Relaxed point defects in Si2Al15Ga16As31 (P1)

Each is one defect in a periodic cell, named by the atoms that it adds and removes. Nearby atoms may have rearranged, and its site needn't be the most stable one. Unless it was free, the lattice is the bulk crystal's, which may come from another functional.

As in place of one Ga atom (Al15As32Ga15Si2, charge -2), loosely relaxed in r2SCAN:
64
Lattice="11.3299 -0.0022 -0.0022 -0.0022 11.3355 0.0001 -0.0022 0.0001 11.3408" pbc="T T T"
Si 0.035 0.028 0.024
Ga 2.788 2.747 0.005
Ga 8.54 2.825 0.005
Al 5.666 5.682 0.042
Si 1.376 1.374 1.362
As 7.109 1.4 1.393
As 4.245 4.219 1.371
As 9.947 4.247 1.42
As 1.435 7.064 1.398
As 7.092 7.108 1.433
As 4.279 9.878 1.408
As 9.957 9.942 1.365
Ga 2.738 11.296 2.694
Al 0.041 2.801 2.82
Al 5.66 2.812 2.789
Ga 2.848 5.618 2.824
Ga 8.503 5.656 2.813
Al 0.02 8.486 2.811
Al 5.748 8.557 2.89
Ga 8.473 11.279 2.857
As 4.106 1.457 4.041
As 9.912 1.412 4.228
As 7.085 4.213 4.23
As 4.274 7.063 4.214
As 9.91 7.087 4.225
As 1.424 9.89 4.239
As 1.426 4.241 4.27
As 7.014 10.031 4.329
Al 2.812 8.426 5.628
Al 8.456 8.542 5.572
Ga 11.306 11.322 5.645
Al 2.885 2.764 5.658
Al 8.512 2.809 5.664
Ga 5.67 5.649 5.655
Ga 11.32 5.663 5.658
As 5.023 0.506 6.239
As 1.384 1.407 7.049
As 7.126 7.056 7.045
As 4.278 4.23 7.079
As 9.92 4.229 7.074
As 1.412 7.063 7.081
As 9.915 9.882 7.061
As 7.207 1.508 7.216
As 4.089 9.674 7.234
Al 2.927 0.091 8.41
Ga 0.007 2.809 8.487
Ga 5.729 2.878 8.549
Al 2.849 5.649 8.473
Al 8.531 5.662 8.49
Ga 5.709 8.416 8.506
Ga 0.033 8.526 8.502
Al 8.521 11.295 8.494
As 9.953 1.346 9.933
As 4.295 1.442 9.921
As 1.437 4.231 9.892
As 4.252 7.044 9.924
As 9.949 7.082 9.903
As 7.08 9.9 9.91
As 1.413 10.013 9.93
As 7.13 4.309 9.976
Al 0.022 5.645 11.317
Ga 2.839 8.51 11.323
Ga 8.517 8.49 11.318
Al 5.656 11.33 11.337

As in place of one Ga atom (Al15As32Ga15Si2, charge -4), relaxed in r2SCAN:
64
Lattice="11.3299 -0.0022 -0.0022 -0.0022 11.3355 0.0001 -0.0022 0.0001 11.3408" pbc="T T T"
Si 11.317 0.048 0.039
Ga 2.722 2.766 0.036
Al 5.664 5.638 0.04
Al 5.607 11.297 0.003
Si 1.353 1.354 1.376
As 7.046 1.398 1.399
As 4.217 4.214 1.395
As 9.884 4.222 1.365
As 1.388 7.056 1.398
As 7.067 7.091 1.417
As 4.222 9.873 1.439
As 9.933 9.94 1.372
Ga 2.81 0.106 2.776
Al 11.327 2.795 2.756
Ga 2.832 5.63 2.822
Ga 8.49 5.659 2.783
Al 0.012 8.518 2.819
Ga 8.391 11.243 2.836
Al 5.543 2.736 2.856
Al 5.717 8.526 2.866
As 9.92 1.359 4.143
As 1.393 4.232 4.22
As 7.057 4.224 4.164
As 4.254 7.069 4.232
As 9.912 7.094 4.21
As 1.443 9.914 4.217
As 4.328 1.235 4.301
As 6.947 9.992 4.316
Al 2.875 2.74 5.517
Al 8.696 2.966 5.464
Al 8.408 8.512 5.549
Ga 0.116 5.788 5.645
Ga 11.309 11.299 5.635
Ga 5.664 5.617 5.661
Al 2.886 8.558 5.666
As 6.137 0.465 6.938
As 1.426 1.384 7.04
As 4.231 4.159 7.028
As 10.047 4.381 7.01
As 9.828 9.895 7.027
As 7.066 7.062 7.069
As 1.497 7.163 7.087
As 4.246 9.927 7.116
As 8.01 2.274 7.546
Ga 5.614 2.495 8.295
Al 8.196 11.29 8.279
Ga 11.278 2.768 8.446
Al 2.847 5.614 8.466
Al 8.431 5.558 8.478
Ga 5.59 8.47 8.507
Ga 11.258 8.506 8.47
Al 2.813 11.298 8.525
As 9.869 1.249 9.874
As 1.39 4.215 9.871
As 6.947 4.207 9.927
As 4.219 7.023 9.944
As 9.866 7.038 9.875
As 7.047 9.882 9.928
As 4.169 1.404 9.989
As 1.307 9.948 9.964
Ga 8.458 2.793 11.27
Al 11.305 5.635 11.288
Ga 2.809 8.498 11.338
Ga 8.481 8.492 11.316

As in place of one Ga atom (Al15As32Ga15Si2, charge -1, atomic moments summing to 0.5 μB), loosely relaxed in r2SCAN:
64
Lattice="11.3299 -0.0022 -0.0022 -0.0022 11.3355 0.0001 -0.0022 0.0001 11.3408" pbc="T T T"
Si 0.021 0.024 0.034
Ga 2.79 2.752 -0.001
Ga 8.536 2.823 0.006
Al 5.666 5.683 0.041
Si 1.384 1.373 1.359
As 7.106 1.397 1.392
As 4.24 4.22 1.376
As 9.939 4.247 1.414
As 1.429 7.063 1.399
As 7.094 7.112 1.434
As 4.285 9.88 1.402
As 9.944 9.942 1.377
Ga 2.75 11.292 2.691
Al 0.027 2.795 2.801
Al 5.673 2.824 2.784
Ga 2.846 5.632 2.818
Ga 8.505 5.659 2.811
Al 0.019 8.486 2.814
Al 5.736 8.555 2.889
Ga 8.461 11.289 2.87
As 4.116 1.464 4.065
As 9.925 1.403 4.229
As 7.091 4.219 4.228
As 1.396 4.26 4.241
As 4.274 7.064 4.217
As 9.9 7.094 4.23
As 1.435 9.886 4.228
As 6.989 10.037 4.35
Al 2.837 2.829 5.626
Al 8.535 2.823 5.643
Ga 5.672 5.648 5.649
Al 2.818 8.434 5.625
Al 8.448 8.543 5.59
Ga 0.004 11.315 5.637
Ga 11.316 5.673 5.662
As 5.069 0.545 6.229
As 1.429 1.391 7.047
As 7.118 7.052 7.048
As 4.277 4.226 7.071
As 9.932 4.222 7.085
As 1.422 7.066 7.082
As 9.927 9.884 7.052
As 7.23 1.507 7.204
As 4.124 9.734 7.203
Al 2.849 0.023 8.502
Ga 0.048 2.805 8.487
Ga 5.725 2.876 8.547
Al 2.851 5.643 8.474
Al 8.525 5.655 8.491
Ga 5.708 8.422 8.506
Ga 0.006 8.499 8.495
Al 8.541 11.277 8.502
As 4.285 1.426 9.907
As 9.963 1.355 9.931
As 1.444 4.236 9.899
As 4.251 7.049 9.916
As 9.937 7.07 9.908
As 7.085 9.897 9.907
As 7.12 4.296 9.97
As 1.371 9.961 9.963
Al 0.019 5.642 11.318
Ga 2.846 8.494 11.339
Ga 8.515 8.489 11.317
Al 5.663 11.325 11.327

As in place of one Ga atom (Al15As32Ga15Si2, charge -3, atomic moments summing to 0.5 μB), loosely relaxed in r2SCAN:
64
Lattice="11.3299 -0.0022 -0.0022 -0.0022 11.3355 0.0001 -0.0022 0.0001 11.3408" pbc="T T T"
Si 0.001 0.06 0.018
Ga 2.816 8.508 0.009
Ga 8.494 8.497 0.001
Al 5.641 5.684 0.083
Si 1.378 1.37 1.345
As 7.053 1.42 1.391
As 4.218 4.201 1.382
As 9.897 4.226 1.375
As 1.394 7.061 1.4
As 4.224 9.914 1.423
As 9.943 9.963 1.375
As 7.069 7.117 1.452
Ga 2.805 0.119 2.773
Al 0.015 2.803 2.768
Ga 2.832 5.625 2.813
Ga 8.49 5.656 2.788
Al 0.004 8.513 2.818
Ga 8.425 11.302 2.834
Al 5.536 2.74 2.853
Al 5.695 8.575 2.867
As 9.906 1.412 4.2
As 1.404 4.233 4.233
As 7.033 4.236 4.162
As 4.249 7.083 4.21
As 9.904 7.084 4.213
As 1.435 9.919 4.201
As 4.327 1.24 4.294
As 7 10.009 4.316
Al 2.887 2.739 5.523
Al 8.573 2.954 5.538
Ga 5.661 5.654 5.642
Al 2.828 8.502 5.636
Al 8.446 8.521 5.579
Ga -0.002 11.319 5.625
Ga 0.047 5.72 5.661
As 6.17 0.101 6.739
As 1.428 1.404 7.035
As 4.212 4.218 7.02
As 9.975 4.303 7.043
As 9.898 9.885 7.027
As 1.445 7.12 7.07
As 7.073 7.075 7.063
As 4.183 9.79 7.135
As 7.701 2.082 7.529
Al 8.169 11.14 8.236
Ga 11.275 2.749 8.476
Ga 5.672 2.914 8.506
Al 2.812 5.633 8.468
Al 8.479 5.642 8.482
Ga 5.59 8.421 8.529
Ga 11.313 8.518 8.485
Al 2.832 11.306 8.466
As 9.852 1.208 9.84
As 4.271 1.412 9.862
As 1.388 4.209 9.865
As 9.903 7.077 9.896
As 7.029 9.842 9.945
As 7.059 4.331 10.012
As 4.197 7.011 9.958
As 1.355 9.972 9.958
Ga 2.769 2.749 11.308
Ga 8.514 2.767 11.275
Al 11.318 5.634 11.296
Al 5.637 11.312 11.329

As in place of one Al atom (Al14As32Ga16Si2, charge -2), loosely relaxed in r2SCAN:
64
Lattice="11.3299 -0.0022 -0.0022 -0.0022 11.3355 0.0001 -0.0022 0.0001 11.3408" pbc="T T T"
Ga 8.547 2.931 0.045
Si 11.318 0.117 0.124
Ga 2.722 2.82 0.085
Al 11.263 5.575 0.052
As 7.059 1.435 1.371
As 4.269 4.27 1.391
As 1.4 7.112 1.36
As 7.125 7.057 1.423
As 4.292 9.866 1.417
As 9.913 9.947 1.382
Si 1.396 1.408 1.513
As 10.079 4.053 1.532
Ga 8.596 5.566 2.747
Ga 2.972 5.859 2.741
Al 5.66 2.831 2.836
Al 0.026 8.513 2.837
Al 5.711 8.479 2.836
Ga 2.81 11.304 2.772
Ga 8.381 11.304 2.811
As 0.522 2.521 3.514
As 4.261 1.37 4.218
As 7.115 4.222 4.233
As 9.911 7.08 4.218
As 9.797 1.205 4.267
As 1.737 4.595 4.306
As 4.324 7.15 4.284
As 1.435 9.896 4.264
As 7.059 9.867 4.258
Al 2.708 2.756 5.495
Al 8.505 2.757 5.645
Ga 5.674 0.005 5.677
Ga 5.652 5.596 5.659
Ga 0.059 5.728 5.662
Al 2.838 8.509 5.694
Al 8.488 8.461 5.66
Ga 11.275 11.257 5.671
As 1.388 1.381 7.048
As 4.189 4.16 7.023
As 9.952 4.215 7.032
As 7.087 1.406 7.129
As 7.071 7.041 7.075
As 9.889 9.85 7.127
As 4.225 9.945 7.131
As 1.425 7.135 7.155
Al 2.802 0.06 8.545
Ga 0.036 2.809 8.504
Ga 5.615 2.847 8.507
Al 2.844 5.63 8.473
Al 8.518 5.628 8.467
Ga 5.662 8.484 8.491
Al 8.496 11.303 8.522
Ga 11.294 8.507 8.592
As 7.09 4.232 9.88
As 1.414 4.261 9.921
As 9.91 7.021 9.936
As 4.236 7.076 9.904
As 7.057 9.909 9.929
As 9.926 1.385 9.963
As 4.206 1.451 9.969
As 1.344 10.03 10.018
Al 5.63 0.004 11.333
Al 5.697 5.666 11.317
Ga 2.826 8.532 11.327
Ga 8.498 8.476 11.306

As in place of one Al atom (Al14As32Ga16Si2, charge -4), loosely relaxed in r2SCAN:
64
Lattice="11.3299 -0.0022 -0.0022 -0.0022 11.3355 0.0001 -0.0022 0.0001 11.3408" pbc="T T T"
Al 11.325 5.595 0.025
Si 11.322 11.318 -0.001
Ga 2.748 2.718 0.061
Ga 3.075 8.123 0.116
Ga 8.49 8.401 0.066
As 4.198 4.229 1.329
As 7.004 6.943 1.288
Si 1.344 1.31 1.376
As 7.076 1.394 1.406
As 4.313 9.813 1.446
As 9.95 9.923 1.381
As 9.896 4.208 1.456
As 1.339 7.023 1.51
Ga 2.777 11.28 2.733
Ga 8.514 -0.003 2.82
Al 0.014 2.766 2.818
Al 5.63 2.889 2.755
Ga 2.81 5.537 2.844
Ga 8.462 5.74 2.772
Al 5.787 8.397 2.801
Al 0.004 8.49 2.876
As 4.213 1.475 4.136
As 7.095 4.239 4.22
As 4.26 7.037 4.237
As 7.116 9.905 4.239
As 9.918 1.392 4.281
As 1.368 4.196 4.31
As 9.907 7.064 4.258
As 1.474 9.846 4.288
Ga 5.681 0.132 5.516
Al 2.852 2.826 5.712
Al 8.486 2.824 5.671
Ga 5.662 5.623 5.679
Ga 11.294 5.663 5.711
Al 8.531 8.486 5.665
Ga 0.045 11.295 5.671
Al 2.891 8.43 5.761
As 4.329 10.066 6.921
As 1.459 1.354 7.123
As 7.1 1.409 7.08
As 9.882 4.207 7.111
As 1.436 6.975 7.136
As 7.185 7.006 7.06
As 9.946 9.882 7.103
As 4.264 4.241 7.167
Ga 5.888 8.655 8.293
Ga 0 2.781 8.527
Ga 0.048 8.464 8.543
Al 8.524 11.314 8.496
Ga 5.76 2.852 8.581
Al 8.456 5.549 8.615
Al 2.865 11.214 8.569
Al 2.981 5.689 8.759
As 3.789 8.037 9.036
As 4.26 1.386 9.924
As 1.401 4.191 9.916
As 9.924 7.035 9.934
As 7.167 9.915 9.94
As 9.917 1.355 9.968
As 6.973 4.324 10.101
As 1.384 9.874 10.09
As 4.332 6.098 10.817
Ga 8.462 2.854 11.306
Al 5.649 11.278 11.333

As in place of one Al atom (Al14As32Ga16Si2, charge -1, atomic moments summing to 0.5 μB), loosely relaxed in r2SCAN:
64
Lattice="11.3299 -0.0022 -0.0022 -0.0022 11.3355 0.0001 -0.0022 0.0001 11.3408" pbc="T T T"
Ga 2.754 2.841 0.048
Al 11.264 5.606 0.044
Ga 2.832 8.523 0.006
Si 11.305 0.074 0.069
Ga 8.542 2.917 0.051
Si 1.431 1.361 1.402
As 7.057 1.441 1.38
As 4.252 4.264 1.403
As 1.397 7.107 1.38
As 7.111 7.073 1.407
As 4.299 9.865 1.423
As 9.92 9.948 1.378
As 10.051 4.105 1.51
Ga 8.575 5.596 2.735
Al 5.658 2.837 2.843
Ga 2.904 5.784 2.774
Al 0.022 8.512 2.842
Al 5.702 8.467 2.841
Ga 2.828 11.306 2.77
Ga 8.418 11.331 2.795
As 0.687 2.221 3.529
As 4.263 1.387 4.232
As 7.104 4.248 4.228
As 9.9 7.086 4.22
As 7.074 9.89 4.248
As 9.816 1.273 4.294
As 1.581 4.43 4.273
As 4.283 7.117 4.277
As 1.434 9.901 4.258
Al 2.81 2.802 5.609
Ga 5.674 0.005 5.672
Al 8.493 2.826 5.66
Ga 5.661 5.624 5.661
Ga -0.002 5.698 5.665
Al 2.832 8.509 5.684
Al 8.489 8.477 5.659
Ga 11.3 11.261 5.69
As 1.396 1.403 7.067
As 7.097 1.411 7.104
As 4.243 4.203 7.08
As 9.92 4.236 7.08
As 1.42 7.105 7.113
As 7.063 7.069 7.071
As 4.223 9.941 7.117
As 9.897 9.856 7.124
Al 2.809 0.056 8.534
Ga 0.032 2.823 8.517
Ga 5.663 2.831 8.523
Al 2.835 5.65 8.483
Al 8.488 5.664 8.487
Ga 5.655 8.498 8.492
Al 8.495 11.307 8.507
Ga 11.307 8.488 8.563
As 1.413 4.278 9.921
As 7.088 4.254 9.914
As 9.901 7.048 9.934
As 4.228 7.089 9.903
As 7.056 9.926 9.92
As 4.222 1.446 9.953
As 9.917 1.385 9.95
As 1.355 10 9.995
Al 5.635 0.004 11.338
Al 5.665 5.681 11.332
Ga 8.487 8.498 11.303

As in place of one Al atom (Al14As32Ga16Si2, charge -3, atomic moments summing to 0.5 μB), loosely relaxed in r2SCAN:
64
Lattice="11.3299 -0.0022 -0.0022 -0.0022 11.3355 0.0001 -0.0022 0.0001 11.3408" pbc="T T T"
Ga 2.726 2.678 0.045
Al 0.005 5.608 0.005
Ga 3.147 8.182 0.119
Ga 8.504 8.411 0.055
As 7.013 6.955 1.29
Si 1.328 1.3 1.382
As 7.089 1.398 1.412
As 4.143 4.154 1.39
As 9.915 4.227 1.448
As 9.954 9.925 1.381
As 1.426 7.009 1.452
As 4.335 9.85 1.461
Ga 2.771 11.288 2.74
Al 0.009 2.767 2.814
Al 5.666 2.865 2.788
Ga 8.468 5.726 2.775
Al 5.79 8.41 2.813
Al 0.054 8.495 2.829
Ga 8.518 11.33 2.827
Ga 2.812 5.548 2.888
As 4.212 1.462 4.148
As 7.105 4.238 4.233
As 4.266 7.047 4.245
As 9.919 7.089 4.214
As 9.916 1.396 4.276
As 1.356 4.193 4.31
As 1.467 9.859 4.281
As 7.124 9.902 4.251
Ga 5.661 0.095 5.542
Al 2.843 2.821 5.697
Al 8.492 2.818 5.674
Ga 5.667 5.63 5.672
Ga 11.275 5.678 5.687
Al 2.859 8.428 5.738
Al 8.545 8.493 5.666
Ga 0.032 11.302 5.664
As 4.292 10.024 6.963
As 1.441 1.369 7.109
As 7.098 1.397 7.076
As 4.274 4.226 7.132
As 9.87 4.223 7.112
As 1.435 6.957 7.12
As 7.146 7.044 7.06
As 9.953 9.891 7.101
Ga 5.834 8.635 8.367
Ga 0.009 2.812 8.504
Ga 0.053 8.466 8.527
Al 8.528 11.316 8.491
Ga 5.742 2.835 8.558
Al 8.448 5.597 8.592
Al 2.834 11.25 8.558
Al 3.017 5.636 8.735
As 3.69 7.972 9.097
As 4.257 1.383 9.918
As 9.902 1.403 9.948
As 1.421 4.196 9.929
As 9.932 7.042 9.924
As 7.162 9.923 9.946
As 6.944 4.348 10.069
As 1.366 9.912 10.073
As 4.46 5.902 10.912
Si 11.295 0.008 11.327
Ga 8.452 2.89 11.332
Al 5.661 11.299 11.332

As in place of one Si atom (Al15As32Ga16Si, charge -1), loosely relaxed in r2SCAN:
64
Lattice="11.3299 -0.0022 -0.0022 -0.0022 11.3355 0.0001 -0.0022 0.0001 11.3408" pbc="T T T"
Ga 8.492 2.791 0.02
Al 5.708 5.645 0.001
Ga 2.837 8.456 0.011
Si 11.309 11.196 0.014
Ga 2.173 3.458 0.645
As 1.32 1.211 1.385
As 7.065 1.379 1.417
As 9.909 4.22 1.391
As 1.434 7.03 1.416
As 7.088 7.063 1.422
As 4.275 9.87 1.398
As 9.899 9.871 1.374
As 4.352 4.309 1.47
Ga 8.514 0.011 2.837
Al 0.062 2.829 2.751
Al 5.68 2.828 2.84
Ga 8.495 5.616 2.821
Al 0.024 8.455 2.815
Al 5.682 8.481 2.843
Ga 2.814 11.221 2.818
Ga 2.904 5.677 2.886
As 4.226 1.383 4.215
As 9.93 1.441 4.241
As 1.446 4.217 4.244
As 9.917 7.044 4.238
As 7.1 9.904 4.247
As 7.093 4.221 4.268
As 4.263 7.134 4.319
As 1.399 9.868 4.263
Ga 11.319 11.322 5.649
Al 2.842 2.81 5.673
Al 8.48 2.806 5.69
Ga 0.011 5.613 5.67
Ga 5.678 5.654 5.674
Al 2.818 8.531 5.72
Al 8.502 8.468 5.657
Ga 5.657 11.323 5.672
As 1.432 1.371 7.075
As 7.071 1.397 7.116
As 4.269 4.22 7.081
As 9.902 4.201 7.096
As 1.412 7.078 7.075
As 7.092 7.068 7.092
As 4.22 9.947 7.142
As 9.903 9.9 7.071
Ga 0.029 2.786 8.486
Al 2.829 5.647 8.459
Al 8.499 5.637 8.506
Ga 5.656 8.491 8.496
Ga 11.284 8.459 8.488
Al 8.479 11.279 8.51
Al 2.87 0.089 8.611
Ga 5.592 2.749 8.576
As 1.347 4.307 9.811
As 7.096 4.199 9.905
As 4.253 7.042 9.903
As 9.871 7.083 9.932
As 1.381 9.892 9.926
As 7.022 9.932 9.93
As 9.96 1.315 9.967
As 4.076 1.587 10.107
Al 5.569 0.058 11.293
Al 11.316 5.643 11.315
Ga 8.425 8.497 11.321

As in place of one Si atom (Al30As63Ga32Si3, charge +1), relaxed in r2SCAN:
128
Lattice="-11.3277 -11.3333 0.002 -11.3277 0.002 -11.3386 11.332 -11.3377 -0.0023" pbc="T T T"
Al -11.325 -16.993 -11.337
Ga -8.486 -14.151 -11.31
Si -11.292 -11.301 -11.306
Ga -8.556 -8.559 -11.317
Ga -14.142 -8.496 -11.31
Ga -2.835 -8.5 -11.308
Al -5.667 -5.673 -11.333
Ga -8.493 -2.842 -11.31
As -9.94 -21.281 -9.952
As -12.706 -12.715 -9.963
As -1.381 -12.715 -9.96
Si -9.946 -9.946 -9.951
As -12.74 -18.407 -9.919
As -7.083 -18.428 -9.922
As -15.565 -15.573 -9.925
As -9.908 -15.585 -9.92
As -4.237 -15.571 -9.924
As -18.394 -12.75 -9.923
As -7.069 -12.746 -9.906
As -15.578 -9.912 -9.917
As -4.263 -9.914 -9.92
As -12.74 -7.069 -9.909
As -7.092 -7.101 -9.943
As -9.911 -4.262 -9.92
Ga -8.555 -11.312 -8.566
Al -5.659 -19.833 -8.501
Ga -8.487 -16.997 -8.502
Al -11.3 -14.153 -8.501
Al -5.663 -14.166 -8.51
Ga -14.143 -11.305 -8.5
Ga -2.836 -11.302 -8.505
Al -11.329 -8.531 -8.534
Al -5.688 -8.495 -8.5
Al -0.029 -8.498 -8.502
Ga -14.161 -5.661 -8.51
Ga -8.483 -5.686 -8.505
Ga -2.838 -5.662 -8.499
Al -11.301 -2.835 -8.508
Al -5.659 -2.84 -8.499
Ga -8.491 -0.03 -8.503
As -7.086 -21.249 -7.093
As -9.905 -18.428 -7.098
As -4.24 -18.418 -7.089
As -12.742 -15.572 -7.096
As -7.072 -15.581 -7.083
As -1.411 -15.576 -7.098
As -9.894 -12.751 -7.084
As -4.235 -12.754 -7.098
As 1.419 -12.755 -7.082
As -15.563 -12.75 -7.099
As -12.744 -9.904 -7.07
As -7.096 -9.935 -7.104
As -1.415 -9.914 -7.074
As -9.918 -7.094 -7.1
As -4.251 -7.087 -7.091
As -7.08 -4.25 -7.086
Al -2.832 -19.84 -5.666
Ga -5.66 -17.005 -5.673
Al -8.497 -14.166 -5.671
Al -2.83 -14.172 -5.676
Ga -11.325 -11.34 -5.684
Ga -5.665 -11.323 -5.677
Ga 0.005 -11.334 -5.663
Al -8.489 -8.5 -5.689
Al -2.839 -8.493 -5.663
Al 2.837 -8.497 -5.666
Ga -11.318 -5.668 -5.675
Ga -5.664 -5.668 -5.671
Ga -0.002 -5.666 -5.672
Al -8.49 -2.837 -5.665
Al -2.837 -2.839 -5.674
Ga -5.661 -0.002 -5.668
As -4.242 -15.589 -4.255
As -12.746 -12.751 -4.261
As -1.416 -12.755 -4.258
As -9.906 -9.919 -4.268
As 1.424 -9.917 -4.255
As -7.082 -7.085 -4.255
As -4.249 -4.252 -4.254
As -4.232 -21.253 -4.24
As -7.073 -18.416 -4.248
As -1.411 -18.429 -4.246
As -9.904 -15.577 -4.245
As 1.422 -15.578 -4.245
As -7.085 -12.752 -4.245
As 4.239 -12.749 -4.243
As -4.233 -9.92 -4.241
As -1.414 -7.094 -4.242
Al -2.831 -17.009 -2.837
Ga -5.662 -14.173 -2.84
Ga -0.011 -14.167 -2.834
Al -2.825 -11.354 -2.83
Al -8.497 -11.308 -2.841
Al 2.837 -11.307 -2.818
Ga -11.295 -8.503 -2.842
Ga -5.656 -8.494 -2.842
Ga 0.033 -8.496 -2.822
Ga 5.668 -8.51 -2.835
Al -8.491 -5.662 -2.839
Al -2.838 -5.672 -2.839
Al 2.829 -5.67 -2.835
Ga -5.669 -2.837 -2.839
Ga -0.03 -2.841 -2.844
Al -2.836 -0.032 -2.836
As -1.379 -21.288 -1.384
As -4.236 -18.428 -1.416
As 1.419 -18.411 -1.417
As -7.084 -15.579 -1.421
As -1.414 -15.592 -1.424
As 4.24 -15.578 -1.418
As -4.251 -12.753 -1.419
As -9.945 -12.721 -1.384
As 1.376 -12.719 -1.382
As 7.07 -12.749 -1.418
As -1.377 -9.959 -1.385
As -7.068 -9.922 -1.423
As 4.255 -9.902 -1.415
As -4.236 -7.094 -1.411
As 1.432 -7.077 -1.412
As -1.416 -4.261 -1.421
Ga -2.823 -14.164 -0.02
Si -11.324 -11.334 0.001
Al -5.654 -11.333 0.001
Al 5.649 -11.336 -0.002
Ga -8.49 -8.5 -0.033
Al -5.664 -5.664 -0.002
Al 0 -5.679 -0.004
Ga -2.836 -2.834 -0.035

Ga in place of one Si atom (Al30As62Ga33Si3, charge -1), relaxed in r2SCAN:
128
Lattice="-11.3277 -11.3333 0.002 -11.3277 0.002 -11.3386 11.332 -11.3377 -0.0023" pbc="T T T"
Ga -11.271 -22.615 -11.287
Ga -8.546 -19.885 -11.292
Al -5.662 -17.003 -11.333
Ga -8.483 -14.159 -11.307
Ga -2.821 -14.162 -11.332
Si -11.292 -11.302 -11.307
Ga -8.551 -8.557 -11.319
Ga -14.151 -8.494 -11.308
As -12.71 -12.716 -9.964
Si -9.944 -9.945 -9.951
Si -9.909 -21.245 -9.916
As -12.742 -18.417 -9.917
As -7.073 -18.422 -9.942
As -15.571 -15.574 -9.921
As -9.91 -15.593 -9.921
As -4.249 -15.581 -9.926
As -18.407 -12.749 -9.907
As -7.064 -12.745 -9.907
As -1.402 -12.75 -9.939
As -15.588 -9.914 -9.919
As -4.242 -9.917 -9.923
As -12.742 -7.066 -9.908
As -7.087 -7.099 -9.94
As -9.912 -4.244 -9.923
Ga -8.546 -22.625 -8.561
Ga -8.551 -11.313 -8.561
Al -11.307 -19.863 -8.531
Al -5.681 -19.831 -8.5
Ga -14.155 -17.005 -8.515
Ga -8.483 -17.021 -8.504
Ga -2.839 -16.995 -8.507
Al -16.997 -14.164 -8.511
Al -11.3 -14.16 -8.5
Al -5.661 -14.173 -8.504
Al 0 -14.161 -8.508
Ga -14.153 -11.302 -8.497
Ga -2.814 -11.341 -8.514
Al -11.33 -8.529 -8.531
Al -5.674 -8.506 -8.51
Ga -8.493 -5.676 -8.515
As -7.081 -21.27 -7.093
As -9.918 -18.421 -7.09
As -4.247 -18.422 -7.09
As -12.743 -15.577 -7.094
As -7.08 -15.584 -7.086
As -1.413 -15.585 -7.088
As -15.568 -12.754 -7.095
As -9.898 -12.75 -7.081
As -4.244 -12.753 -7.093
As 1.435 -12.759 -7.098
As -12.744 -9.904 -7.066
As -7.091 -9.932 -7.099
As -1.419 -9.911 -7.085
As -9.916 -7.092 -7.097
As -4.246 -7.089 -7.094
As -7.08 -4.251 -7.088
Ga -5.66 -22.654 -5.673
Al -8.488 -19.837 -5.686
Al -2.836 -19.834 -5.664
Ga -11.309 -17 -5.671
Ga -5.666 -17.005 -5.672
Al -14.155 -14.166 -5.668
Al -8.497 -14.171 -5.666
Al -2.836 -14.173 -5.677
Al 2.831 -14.168 -5.677
Ga -11.323 -11.336 -5.663
Ga -5.664 -11.336 -5.675
Ga 0.008 -11.341 -5.696
Al -8.496 -8.507 -5.678
Al -2.831 -8.509 -5.672
Ga -11.327 -5.669 -5.673
Ga -5.663 -5.672 -5.675
As -7.081 -18.423 -4.253
As -1.413 -18.421 -4.252
As -4.246 -15.587 -4.254
As -1.415 -12.752 -4.264
As -7.085 -12.747 -4.251
As 1.422 -9.922 -4.264
As -7.08 -7.086 -4.253
As -4.246 -4.253 -4.254
As -4.239 -21.254 -4.25
As -9.908 -15.582 -4.248
As 1.425 -15.58 -4.249
As -12.744 -12.752 -4.246
As 4.243 -12.753 -4.248
As -9.908 -9.914 -4.246
As -4.235 -9.919 -4.245
As -1.416 -7.091 -4.249
Ga -5.655 -19.837 -2.838
Ga 0.002 -19.84 -2.821
Al -8.496 -17 -2.839
Al -2.836 -17.009 -2.84
Al 2.828 -17.01 -2.835
Ga -11.316 -14.162 -2.826
Ga -5.673 -14.173 -2.839
Ga -0.018 -14.174 -2.841
Ga 5.672 -14.166 -2.834
Al -2.831 -11.358 -2.835
Al -8.498 -11.333 -2.82
Al 2.839 -11.308 -2.827
Al 8.502 -11.334 -2.833
Ga -5.667 -8.513 -2.832
Ga 0.035 -8.494 -2.831
Al -2.827 -5.667 -2.832
As -1.408 -21.272 -1.419
As -4.244 -18.418 -1.413
As 1.433 -18.421 -1.418
As -7.083 -15.588 -1.417
As -1.413 -15.597 -1.42
As 4.243 -15.582 -1.424
As 7.086 -12.751 -1.416
As -9.926 -12.743 -1.411
As -4.26 -12.747 -1.417
As 1.376 -12.723 -1.386
As -1.38 -9.958 -1.387
As -7.085 -9.903 -1.415
As 4.259 -9.906 -1.418
As -4.239 -7.092 -1.418
As 1.431 -7.074 -1.411
As -1.416 -4.248 -1.419
Ga -2.814 -19.844 -0.007
Al 0.005 -17.022 -0.004
Ga -8.497 -14.15 -0.002
Ga -2.834 -14.168 -0.026
Al -5.689 -11.334 0.001
Al 5.666 -11.335 -0.002
Al 0 -5.663 -0.002
Al 5.66 -5.672 -0.003
